Relaxed point defects in ScBe3N3 (P63/mmc)

Each is one defect in a periodic cell, named by the atoms that it adds and removes. Nearby atoms may have rearranged, and its site needn't be the most stable one. Unless it was free, the lattice is the bulk crystal's, which may come from another functional.

Sc in place of one Be atom (Be53N54Sc19, charge +1), loosely relaxed in r2SCAN:
126
Lattice="8.9066 0 0 4.4533 7.7133 0 0 0 14.8953" pbc="T T T"
Sc 4.454 2.575 0.005
Sc 5.939 5.144 0.008
Sc 11.875 5.144 0.005
Sc 8.911 5.15 0.04
Sc 7.431 7.713 0.041
Sc 10.386 7.711 0.041
N 1.474 0.86 1.348
N 7.427 0.861 1.349
N 8.904 3.418 1.349
N 4.451 0.859 1.373
N 2.962 3.425 1.353
N 5.94 3.424 1.354
N 4.45 6.005 1.352
N 7.418 5.996 1.372
N 10.392 5.996 1.373
Be 2.963 1.725 2.076
Be 5.943 1.725 2.078
Be 8.907 1.715 2.069
Be 4.453 4.287 2.075
Be 7.418 4.277 2.077
Be 10.397 4.276 2.077
Be 5.927 6.858 2.076
Be 8.908 6.857 2.091
Be 11.887 6.858 2.077
Be 1.483 0.861 3.724
Be 4.455 0.863 3.724
Be 7.427 0.861 3.724
N 2.963 1.715 3.723
N 5.94 1.716 3.724
N 8.905 1.713 3.724
Be 2.97 3.43 3.725
Be 5.941 3.43 3.723
Be 8.909 3.427 3.724
N 4.451 4.284 3.724
N 7.42 4.279 3.724
N 10.389 4.279 3.724
Be 4.456 6.003 3.724
Be 7.421 5.999 3.723
Be 10.397 6 3.725
N 5.932 6.858 3.723
N 8.905 6.855 3.724
N 11.878 6.858 3.724
Be 2.963 1.725 5.37
Be 5.944 1.726 5.371
Be 8.907 1.715 5.379
Be 4.455 4.286 5.373
Be 7.417 4.276 5.371
Be 10.397 4.276 5.371
Be 5.927 6.858 5.37
Be 8.907 6.857 5.356
Be 11.888 6.858 5.371
N 1.475 0.86 6.097
N 4.45 0.859 6.074
N 7.428 0.861 6.1
N 2.962 3.424 6.094
N 5.941 3.424 6.096
N 8.905 3.418 6.099
N 4.452 6.004 6.094
N 7.417 5.996 6.074
N 10.392 5.996 6.075
Sc 4.454 2.573 7.44
Sc 2.972 5.143 7.439
Sc 5.941 5.146 7.439
Sc 8.906 5.152 7.406
Sc 7.429 7.711 7.405
Sc 10.384 7.712 7.405
Sc 0.005 0.006 7.464
Sc 1.483 2.57 7.464
Sc 7.428 2.573 7.465
N 2.985 1.708 8.796
N 5.928 1.707 8.795
N 4.458 4.289 8.813
N 7.427 4.305 8.798
N 10.392 4.305 8.795
N 5.956 6.853 8.799
N 8.91 6.859 8.797
N 11.864 6.854 8.792
N 8.911 1.719 8.909
Be 1.649 0.764 9.499
Be 4.454 0.838 9.504
Be 7.26 0.763 9.5
Be 2.976 3.435 9.516
Be 5.934 3.434 9.517
Be 8.907 3.619 9.5
Be 4.452 5.995 9.516
Be 7.443 6.011 9.504
Be 10.376 6.011 9.504
N 1.729 0.718 11.169
N 7.184 0.721 11.169
N 4.456 0.857 11.17
Be 3.049 1.713 11.17
Be 5.856 1.714 11.169
Sc 8.907 1.715 11.168
N 2.968 3.43 11.17
N 5.947 3.429 11.171
N 8.907 3.71 11.169
Be 4.454 4.287 11.171
Be 7.387 4.36 11.17
Be 10.428 4.357 11.172
N 4.457 6.01 11.171
N 7.427 6.003 11.169
N 10.391 6.003 11.17
Be 5.984 6.788 11.164
Be 11.833 6.786 11.177
Be 8.906 6.856 11.169
Be 1.649 0.762 12.837
Be 4.454 0.839 12.835
Be 7.262 0.768 12.839
Be 2.977 3.434 12.824
Be 5.935 3.434 12.825
Be 8.906 3.616 12.839
Be 4.458 5.996 12.825
Be 7.44 6.011 12.835
Be 10.373 6.01 12.835
N 8.91 1.721 13.43
N 2.984 1.707 13.544
N 5.929 1.706 13.546
N 4.458 4.29 13.527
N 7.428 4.306 13.545
N 10.392 4.305 13.542
N 5.957 6.854 13.546
N 8.91 6.86 13.542
N 11.862 6.856 13.543
Sc 8.906 0.007 14.877
Sc 7.427 2.572 14.878
Sc 10.389 2.574 14.876
